Relaxed surfaces of GaVO4 (Cmcm)

Miller indices refer to the conventional cell with roughly a = 5.6 Å, b = 8.2 Å, c = 6.0 Å. A slab's termination, or an adsorbate's site, needn't be the most stable one. Unless it was free, the lattice is the bulk crystal's, which may come from another functional.

A (010) slab (8 Ga, 32 O and 8 V atoms), relaxed in r2SCAN:
48
Lattice="5.5761 6.0165 0 -5.5761 6.0165 0 0 0 22.754" pbc="T T F"
O -1.457 4.381 6.11
O 1.445 4.385 6.108
O -1.459 10.399 6.106
O 1.447 10.4 6.107
Ga -0.006 4.393 7.136
Ga -0.006 10.409 7.13
V -2.794 4.383 7.174
V 2.782 4.382 7.172
O -0.007 2.813 8.116
O -0.007 5.983 8.098
O -0.008 8.83 8.114
O -0.006 11.998 8.095
O -2.796 3.057 8.227
O 2.78 3.056 8.225
O -2.794 5.709 8.226
O 2.782 5.708 8.225
V -0.006 1.382 8.976
V -0.006 7.401 8.976
O -4.137 7.393 9.971
O -1.452 7.396 9.972
O 1.44 7.395 9.972
O 4.123 7.393 9.971
Ga -2.794 5.891 10.126
Ga 2.782 5.891 10.126
Ga -2.794 8.9 10.126
Ga 2.782 8.899 10.128
O -1.453 4.387 10.281
O 1.439 4.388 10.28
O -1.453 10.405 10.282
O 1.44 10.405 10.283
V -0.006 4.382 11.276
V -0.007 10.401 11.278
O -2.793 6.074 12.027
O 2.782 6.071 12.028
O -2.797 8.726 12.027
O 2.781 8.722 12.029
O -0.008 2.954 12.14
O -0.007 8.973 12.14
O -0.006 5.802 12.152
O -0.007 11.819 12.157
Ga -0.006 1.376 13.123
V -2.794 7.4 13.08
Ga -0.005 7.391 13.117
V 2.782 7.396 13.081
O -4.129 7.396 14.146
O -1.457 7.401 14.143
O 1.445 7.394 14.145
O 4.118 7.398 14.147
